Relaxed structures: amorphous As26Ge24Sb20Te30

A learned potential made each cell by melting and quenching, and DFT then relaxed it at 0 K.

A cell of the glass, with its volume free (As26Ge24Sb20Te30), relaxed in r2SCAN+rVV10:
100
Lattice="14.4237 0 0 0 14.4237 0 0 0 14.4237" pbc="T T T"
Sb 0.442 2.916 0.268
Ge 6.137 8.29 0.32
As 6.9 12.155 0.362
Te 4.045 0.171 0.541
Te 13.247 10.307 0.489
As 1.369 7.103 0.681
As 12.415 2.095 0.936
Te 2.61 10.689 0.901
Te 11.937 6.467 1.482
Ge 4.657 12.253 1.495
Sb 5.799 4.33 1.838
Sb 9.611 0.998 2.086
Sb 0.13 5.168 2.106
Te 10.105 9.892 2.157
As 11.253 13.353 2.622
Sb 4.973 8.781 2.714
Ge 13.033 0.601 2.826
Sb 3.838 6.194 2.789
Te 1.113 13.994 2.961
Te 7.143 0.188 3.36
As 7.998 10.702 3.458
As 2.048 3.45 3.594
Sb 4.511 2.382 3.712
Te 0.417 8.352 3.722
As 12.238 3.793 3.944
Te 8.69 6.482 3.927
Sb 11.181 7.931 3.985
Sb 9.626 3.045 4.132
Te 4.689 12.388 4.162
Ge 7.138 8.533 4.31
Te 13.138 11.049 4.909
Ge 1.151 1.597 5.01
As 13.05 1.762 4.98
Ge 11.141 13.021 5.034
As 2.724 10.866 5.13
Ge 0.903 12.571 5.216
Ge 9.214 11.507 5.443
Ge 2.084 4.954 5.512
As 4.154 6.276 5.465
Ge 0.217 6.575 5.536
Sb 5.737 4.175 5.679
Sb 10.088 0.964 6.019
Te 12.272 5.454 6.02
Sb 7.218 0.63 6.21
Te 3.72 0.189 6.767
Ge 7.447 8.517 6.841
Te 9.99 9.387 6.779
Te 7.576 12.457 7.239
Sb 0.511 14.039 7.51
Te 1.522 3.501 7.602
Sb 3.543 11.379 7.673
Te 8.153 6.147 7.762
Te 0.763 7.791 7.78
Sb 13.12 10.566 7.765
As 12.374 13.14 7.853
Te 10.966 2.221 8.305
Ge 5.024 3.809 8.284
Te 4.022 8.631 8.315
As 1.067 11.723 8.731
As 6.407 9.591 8.831
Ge 4.165 1.575 8.89
As 7.358 3.384 9.16
Sb 0.4 5.47 9.375
Te 6.622 0.759 9.662
As 4.492 5.704 9.889
Te 11.507 7.198 10.082
Sb 7.445 7.514 10.194
Sb 9.777 14.407 10.17
Ge 12.221 13.342 10.295
As 9.644 9.055 10.445
Sb 13.571 2.666 10.748
Ge 2.134 13.305 10.745
As 2.451 4.901 11.046
Te 2.742 1.486 11.088
As 11.025 3.49 11.138
As 12.11 11.037 11.116
Te 6.395 4.428 11.359
Te 4.337 11.827 11.506
Te 8.538 12.136 11.535
Te 1.089 9.209 11.638
Ge 13.457 0.262 11.999
Ge 5.818 1.646 12.159
Ge 10.197 1.513 12.311
Ge 14.08 11.208 12.586
As 13.987 4.463 12.736
Ge 11.609 7.048 12.679
As 4.64 7.82 12.794
Ge 3.272 9.847 12.93
As 0.879 13.341 12.934
As 10.6 11.541 13.018
Ge 5.738 13.632 13.109
Ge 2.793 6.199 13.23
Sb 9.504 8.945 13.187
As 11.568 4.602 13.312
As 6.906 10.167 13.344
Te 8.105 2.289 13.623
As 11.754 0.281 13.789
Te 3.972 3.948 14.095
Ge 13.603 7.813 14.103
Te 7.998 6.563 14.307

A cell of the glass, with its volume free (As26Ge24Sb20Te30), relaxed in r2SCAN+rVV10:
100
Lattice="14.3936 0 0 0 14.3936 0 0 0 14.3936" pbc="T T T"
Te 11.846 10.381 0.066
Sb 7.888 13.989 0.093
Ge 13.661 5.689 0.23
As 2.778 13.273 0.214
Ge 5.476 3.091 0.562
Sb 2.427 10.721 1.04
As 0.544 14.177 1.184
Te 9.862 1.792 1.263
Te 2.925 6.222 1.433
Te 13.877 3.373 1.467
As 5.951 0.9 1.618
Sb 14.055 7.896 1.701
Sb 11.204 8.287 2.023
Sb 5.481 5.21 2.233
Te 6.118 11.012 2.201
As 3.964 13.899 2.321
Sb 11.642 12.327 2.423
As 2.115 1.16 2.518
As 14.336 12.204 2.547
Ge 1.35 4.07 3.338
Te 8.264 3.54 3.61
Sb 8.262 12.239 3.553
Sb 11.661 2.729 3.821
Ge 6.526 1.602 3.92
Te 11.164 5.742 3.886
As 0.289 6.365 4.048
Te 7.933 7.678 3.965
Sb 5.409 8.971 4.007
Te 11.673 10.064 4.246
Te 4.401 3.06 4.413
As 2.34 7.606 4.411
Ge 1.354 0.482 4.739
Te 11.331 14.202 4.845
As 0.145 12.727 4.94
As 2.333 11.583 5.158
As 6.896 13.889 5.226
Te 14.317 2.634 5.358
Ge 7.383 5.337 5.45
Sb 8.618 10.299 5.809
Ge 1.593 9.385 5.937
Ge 9.82 5.454 6.15
As 13.617 6.46 6.23
Ge 9.1 14.357 6.237
Te 5.809 10.286 6.449
Te 3.362 0.525 6.46
As 3.184 6.605 6.509
Te 11.282 3.336 6.903
Ge 5.199 4.667 6.887
As 13.878 8.81 7.074
As 1.134 5.674 7.596
Sb 3.001 12.347 7.642
As 9.23 12.365 7.682
Ge 9.304 1.879 7.766
Ge 7.195 3.134 7.771
As 13.304 13.687 7.795
As 3.041 8.727 7.891
Sb 11.789 11.434 7.904
Te 10.555 7.199 7.966
Te 6.455 6.727 8.539
Te 5.973 0.998 8.643
Sb 1.338 2.109 8.626
As 0.946 7.854 8.93
As 0.757 12.622 9.104
Te 3.252 3.932 9.571
Ge 7.676 4.659 9.687
Te 8.472 9.267 9.654
Ge 10.066 0.716 9.82
Ge 12.445 0.244 9.885
Sb 10.327 5.197 10.028
Sb 8.103 13.291 10.049
Ge 4.463 7.696 10.146
As 2.162 0.071 10.166
Te 5.804 10.148 10.227
Sb 13.578 2.505 10.715
Ge 11.893 11.023 10.657
Ge 4.718 2.046 10.936
Te 12.517 8.367 11.041
Te 2.549 10.48 11.201
Ge 9.456 11.209 11.161
As 9.674 2.398 11.55
As 6.153 4.125 11.56
Sb 13.598 13.006 11.796
Sb 10.005 7.304 12.022
As 0.836 0.898 12.099
Ge 5.122 6.307 12.307
As 7.646 1.303 12.394
Te 0.691 5.751 12.385
Ge 6.035 10.59 12.881
Te 5.47 13.124 12.906
Ge 0.796 11.008 13.155
Sb 11.607 2.109 13.404
Ge 3.055 5.264 13.399
Ge 13.877 8.878 13.409
Sb 3.785 9.149 13.42
As 7.471 3.507 13.545
Te 8.604 10.394 13.539
Te 11.486 13.675 13.541
Te 3.228 2.631 13.709
Te 11.056 5.568 14.104
Te 6.659 6.843 14.385

A cell of the glass, with its volume free (As26Ge24Sb20Te30), relaxed in r2SCAN+rVV10:
100
Lattice="14.3877 0 0 0 14.3877 0 0 0 14.3877" pbc="T T T"
Te 11.972 11.576 0.092
Ge 9.858 13.298 0.054
Ge 1.8 4.451 0.242
Sb 10.927 5.898 0.158
As 2.599 14.125 0.391
Te 10.675 1.356 0.53
Te 4.282 7.571 0.7
Ge 0.136 10.831 0.655
Te 6.581 0.765 0.976
As 4.03 3.862 1.205
Ge 7.709 12.694 1.155
Ge 7.488 8.288 1.283
Te 14.342 3.363 1.732
Ge 8.646 2.76 1.77
Te 10.042 9.074 1.845
Ge 1.099 12.792 1.838
Sb 12.96 5.792 2.204
Sb 4.417 13.945 2.349
Te 13.586 0.068 2.408
Te 7.133 5.921 2.548
Te -0.001 8.974 2.508
Sb 3.449 9.53 2.746
Te 3.056 2.113 2.984
Sb 11.844 12.367 3.006
Ge 6.187 9.565 3.123
Te 10.906 3.985 3.275
Te 7.475 11.83 3.609
Ge 9.191 5.914 4.114
Ge 13.898 10.953 4.227
Te 8.934 0.733 4.311
Ge 10.228 8.223 4.264
Te 1.912 12.159 4.302
As 4.079 4.292 4.504
Sb 6.482 2.944 4.61
Te 1.293 5.95 5.039
Ge 3.068 7.974 5.037
Sb 12.694 7.686 5.1
As 6.773 8.58 5.366
As 5.125 6.696 5.626
Te 12.431 0.613 6.006
As 2.075 1.542 6.006
Ge 10.221 2.462 5.969
Sb 14.15 2.945 6.118
As 9.349 9.715 6.086
Te 8.083 4.695 6.178
As 11.193 11.422 6.291
As 13.208 10.001 6.435
As 5.377 14.328 6.489
As 5.606 10.429 6.56
As 3.462 3.437 6.745
Sb 8.04 13.699 6.662
As 11.263 6.19 6.785
As 2.073 9.11 7.039
As 5.675 2.282 7.118
As 9.711 7.909 7.742
Sb 1.486 6.609 7.902
Te 0.136 13.109 7.867
As 4.758 6.68 8.081
Ge 4.286 9.096 8.16
Ge 1.499 0.949 8.336
Sb 7.653 10.968 8.273
Te 9.162 1.29 8.359
As 4.235 13.292 8.502
Ge 11.823 0.324 8.75
Te 13.003 6.341 8.792
Te 14.36 2.979 8.945
Te 11.021 11.989 8.923
Ge 11.637 8.844 9.131
Sb 7.089 6.405 9.474
Sb 1.789 11.512 9.473
As 3.364 0.75 9.927
As 5.892 12.275 9.989
Ge 7.174 9.01 10.143
Sb 4.619 9.876 10.719
Te 6.7 2.182 10.776
Te 10.694 3.6 10.777
Te 2.854 7.157 10.822
As 10.436 7.71 11.067
Ge 1.966 13.509 11.233
Te 14.262 10.328 11.263
Ge 12.456 12.406 11.762
Te 14.043 0.15 11.934
As 8.846 9.453 11.91
Te 9.081 13.397 11.939
Sb 14.014 5.947 11.963
Sb 5.719 6.361 12.055
Sb 6.204 13.771 12.245
Te 2.113 3.303 12.301
Ge 9.031 2.222 12.381
Ge 6.105 3.794 12.77
Sb 12.369 3.793 13.036
Sb 12.239 7.997 13.015
As 3.327 12.489 13.024
Sb 8.265 7.174 13.244
Ge 1.743 10.466 13.248
Ge 2.394 8.048 13.272
As 4.26 2.398 13.615
As 8.215 4.044 13.972
Te 6.23 11.18 14.079
As 0.675 6.613 14.313

A cell of the glass, with its volume free (As26Ge24Sb20Te30), relaxed in r2SCAN+rVV10:
100
Lattice="14.4631 0 0 0 14.4631 0 0 0 14.4631" pbc="T T T"
As 5.652 0.736 0.194
As 7.758 4.222 0.211
Ge 0.462 3.614 0.424
Ge 9.747 7.12 0.46
Ge 7.842 1.8 0.704
Sb 2.545 1.926 0.691
Te 3.118 10.248 0.68
Ge 5.42 4.424 0.863
Ge 7.407 8.181 0.957
Te 10.839 9.667 1.025
Ge 13.486 10.071 0.967
As 11.738 3.253 1.104
Ge 6.238 13.083 1.286
Te 8.845 12.778 1.464
As 5.335 6.818 1.648
As 13.403 12.444 1.717
As 12.088 0.998 2.084
Sb 2.471 7.403 2.259
As 13.689 4.181 2.475
Ge 8.168 4.396 2.648
Te 14.045 8.125 2.745
Te 4.726 2.82 2.839
Te 10.262 5.954 2.904
Te 7.102 9.89 2.932
Ge 3 11.452 2.959
As 8.072 1.932 3.201
Ge 0.827 12.661 3.335
Te 4.906 13.113 3.544
Te 1.637 0.715 3.624
Ge 13.79 1.991 3.613
As 6.533 6.155 3.708
Ge 10.408 1.393 3.802
Sb 11.154 9.241 3.872
Sb 11.961 11.98 3.98
Te 2.074 5.406 4.298
Te 3.028 9.386 4.642
Sb 8.312 8.125 4.781
Ge 0.383 9.502 4.902
As 11.085 3.249 5.305
Sb 6.003 3.468 5.399
As 14.233 11.878 5.426
Te 7.98 13.035 5.387
Sb 4.527 5.928 5.705
Sb 10.526 13.974 5.72
Te 12.915 6.097 5.949
As 13.329 2.438 6.002
As 4.605 1.328 6.194
As 13.541 0.009 6.717
Te 2.84 12.717 6.755
Ge 14.252 8.125 6.892
Te 6.591 9.23 6.908
As 2.584 2.514 7.004
Te 10.485 10.298 7.174
As 8.988 6.078 7.264
Sb 9.716 2.139 7.364
Ge 1.404 0.338 7.503
Ge 11.319 5.489 7.933
As 1.879 7.165 7.864
Sb 7.535 3.999 8.021
Ge 7.204 13.171 8.006
As 5.821 0.884 8.279
Ge 12.544 9.209 8.379
Ge 12.151 13.315 8.718
Te 2.873 9.413 8.785
As 8.357 9.747 8.77
As 11.615 3.201 8.859
Ge 4.076 13.724 8.869
Te 4.656 5.601 9.2
Ge 9.037 7.412 9.339
As 11.496 7.324 9.615
Sb 2.907 2.597 9.69
Te 13.793 11.148 9.688
Te 9.15 14.188 9.656
Te 0.28 3.775 9.875
As 1.962 0.071 9.951
Sb 0.487 6.582 10.03
Sb 5.162 8.223 9.998
Te 5.48 11.769 10.022
Te 13.274 0.653 10.46
Sb 7.588 3.903 10.915
Sb 10.394 3.198 11.28
As 8.159 6.48 11.468
Sb 2.614 5.702 11.799
Ge 12.172 7.282 12.048
Te 10.544 9.481 11.969
Ge 12.352 11.482 12.06
Sb 8.019 13.115 12.051
As 5.901 0.268 12.263
Sb 4.048 12.775 12.297
As 10.259 5.632 12.526
Te 4.155 7.864 12.668
Te 0.018 10.128 13.046
Sb 13.048 0.334 13.238
Te 4.265 3.39 13.223
Te 7.047 9.752 13.315
As 13.02 3.014 13.409
Te 1.329 14.19 13.905
Sb 9.611 0.219 13.964
Te 1 6.118 14.226
Ge 5.276 11.409 14.216

A cell of the glass, with its volume free (As26Ge24Sb20Te30), relaxed in r2SCAN+rVV10:
100
Lattice="14.4815 0 0 0 14.4815 0 0 0 14.4815" pbc="T T T"
Sb 8.045 1.723 0.146
Te 7.731 8.954 0.948
As 3.038 6.551 1.09
Sb 4.118 4.106 1.229
As 6.74 4.822 1.164
Sb 10.688 2.449 1.278
Te 1.688 10.036 1.478
Ge 5.79 12.925 1.529
Ge 4.216 9.567 1.618
Te 12.346 0.175 1.714
As 8.271 13.357 1.658
As 4.624 0.605 1.844
Ge 11.845 6.413 1.825
As 13.904 7.767 1.796
Te 2.168 14.251 1.977
Ge 11.055 10.911 2.127
Te 0.623 3.476 2.193
Ge 6.511 7.015 2.237
Ge 1.076 6.062 2.526
As 13.336 11.426 2.826
As 4.258 7.556 2.965
Te 10.496 8.391 3.06
As 5.031 11.283 3.161
As 12.014 4.448 3.335
As 9.151 11.798 3.397
Sb 2.434 11.928 3.594
Sb 13.233 8.994 4.196
Te 7.796 2.8 4.267
Sb 5.122 1.103 4.455
Sb 13.096 13.394 4.626
Te 7.409 7.029 4.721
Sb 10.171 13.978 4.689
Te 3.833 4.06 4.795
Sb 9.935 4.619 4.99
As 1.082 6.006 5.111
As 6.98 13.747 5.106
Sb 12.869 6.099 5.348
Ge 6.353 4.723 5.396
Te 1.648 8.528 5.626
Sb 6.974 11.063 5.633
Te 2.88 14.377 5.813
Sb 11.041 2.363 6.353
Te 0.31 2.464 6.355
Te 10.396 9.82 6.546
Te 4.498 10.758 6.991
Te 13.87 12.044 6.998
Ge 2.474 4.586 7.185
As 9.849 13.481 7.367
As 6.676 14.293 7.459
As 4.204 6.391 7.553
Ge 4.446 13.281 7.637
Sb 12.856 4.175 7.657
As 5.821 4.551 7.803
As 9.664 6.658 7.807
Ge 11.476 11.741 7.876
Ge 11.764 8.009 8.045
As 7.864 12.16 7.991
Sb 8.849 2.85 8.142
Sb 1.115 8.801 8.568
Ge 0.974 1.617 8.806
Sb 7.684 8.157 8.884
Te 3.344 2.708 9.138
Te 0.61 6.152 9.293
Ge 9.807 0.661 9.374
As 1.177 13.699 9.507
Te 10.154 4.904 9.681
As 6.597 5.874 9.814
Sb 3.752 9.053 9.939
As 4.154 6.383 10.014
Te 3.696 13.65 10.121
Ge 12.211 0.118 10.25
Te 13.472 2.653 10.284
Ge 11.106 9.001 10.372
Te 11.287 11.654 10.455
As 7.875 14.318 10.737
As 6.818 2.056 10.803
Ge 0.148 10.54 11.223
Te 8.775 8.469 11.448
Ge 13.215 6.122 11.451
Ge 0.082 0.031 11.638
Ge 2.197 3.914 11.551
Te 12.895 8.686 12.325
Te 2.257 9.159 12.336
Sb 8.525 3.491 12.361
As 11.442 0.489 12.591
Te 5.248 1.427 12.819
Ge 9.077 14.386 12.903
Ge 4.368 3.935 12.991
Sb 6.565 5.527 13.05
Te 1.636 1.712 13.21
Ge 11.696 3.253 13.413
Te 0.634 5.751 13.365
Te 0.262 12.395 13.4
Te 5.139 12.235 13.557
Sb 5.433 9.427 13.732
Te 10.787 5.865 14.013
As 8.631 12.163 13.995
Ge 12.261 13.148 14.001
Ge 14.204 3.41 14.176
As 10.843 11.131 14.173

A cell of the glass, with its volume free (As26Ge24Sb20Te30), relaxed in r2SCAN+rVV10:
100
Lattice="14.4625 0 0 0 14.4625 0 0 0 14.4625" pbc="T T T"
Te 12.604 8.629 0.01
As 10.744 2.538 0.06
As 8.754 11.31 0.196
Sb 9.673 13.837 0.336
Te 0.009 2.046 0.438
Sb 7.334 4.517 0.416
As 9.558 6.067 0.482
Te 6.971 8.16 0.6
Te 12.964 12.768 0.797
As 4.669 11.801 0.903
Ge 2.381 2.308 1.638
Ge 14.301 7.2 1.557
Sb 4.352 6.012 1.754
Ge 1.641 8.928 1.766
Ge 5.311 9.644 1.92
Ge 13.456 0.476 2.272
Ge 2.663 14.32 2.256
Ge 10.232 3.114 2.428
As 6.419 12.702 2.501
Te 7.659 2.771 2.724
As 13.034 10.963 2.706
Ge 10.16 5.621 2.813
As 1.027 11.107 2.793
Te 2.175 4.629 2.939
As 3.632 8.243 3.05
Sb 9.207 14.119 3.263
Sb 9.186 9.796 3.41
Sb 12.291 7.102 3.531
As 6.603 10.579 3.82
Te 4.919 0.042 3.922
Sb 11.48 1.304 3.948
Te 0.794 0.19 4.172
Te 7.929 6.192 4.208
Te 13.471 4.755 4.6
As 12.563 12.547 4.568
Sb 10.026 12.011 5.042
Ge 1.111 10.463 5.171
Te 0.987 7.846 5.455
As 8.779 8.232 5.609
As 3.425 11.131 5.654
Sb 8.715 3.519 5.94
Ge 11.132 7.504 5.908
Te 5.126 7.784 6.176
Sb 3.303 13.748 6.205
Sb 5.877 3.293 6.273
As 8.581 0.781 6.467
Ge 13.659 11.46 6.507
Sb 11.781 5.082 6.909
Te 7.105 11.708 7.089
Te 12.044 9.462 7.414
Te 2.136 3.544 7.484
Te 12.678 1.477 7.694
Ge 5.536 5.68 7.673
Ge 5.514 13.719 7.736
As 3.011 10.233 7.893
As 6.782 1.369 8.048
Ge 10.263 0.619 8.218
Sb 0.32 8.228 8.165
Sb 5.55 9.597 8.344
Te 9.14 4.766 8.573
Sb 13.867 5.588 8.895
Ge 3.593 5.103 9.011
As 2.539 12.382 9.034
Sb 13.536 13.094 9.003
Te 10.7 12.529 9.05
Ge 7.208 6.303 9.456
Te 8.936 8.409 9.477
Sb 1.622 1.665 9.574
As 4.817 12.652 9.841
As 4.276 1.599 9.867
Te 2.607 7.243 10.101
Te 9.549 1.795 10.445
Ge 12.259 2.444 10.376
Ge 8.181 10.87 10.49
As 4.932 3.79 10.646
As 12.403 7.06 10.576
Te 13.899 10.914 10.949
As 1.986 11.395 11.252
Te 0.997 3.445 11.63
Ge 4.495 14.356 11.62
Sb 10.956 5.129 11.657
Ge 10.327 13.748 11.668
Te 12.908 0.184 11.781
Te 5.809 10.045 11.76
As 7.061 5.856 11.908
Sb 9.238 7.415 12.281
Sb 14.336 7.9 12.276
Te 10.11 10.767 12.448
As 6.845 13.891 12.365
Ge 3.413 4.277 12.504
Te 2.092 13.749 12.536
Ge 5.577 7.58 12.866
As 8.506 2.63 13.421
Ge 3.335 6.653 13.718
Ge 6.506 11.801 13.672
Te 2.611 9.377 13.859
Te 0.708 5.744 13.981
Te 4.226 2.437 14.202
As 11.578 4.859 14.241
As 7.308 0.695 14.455
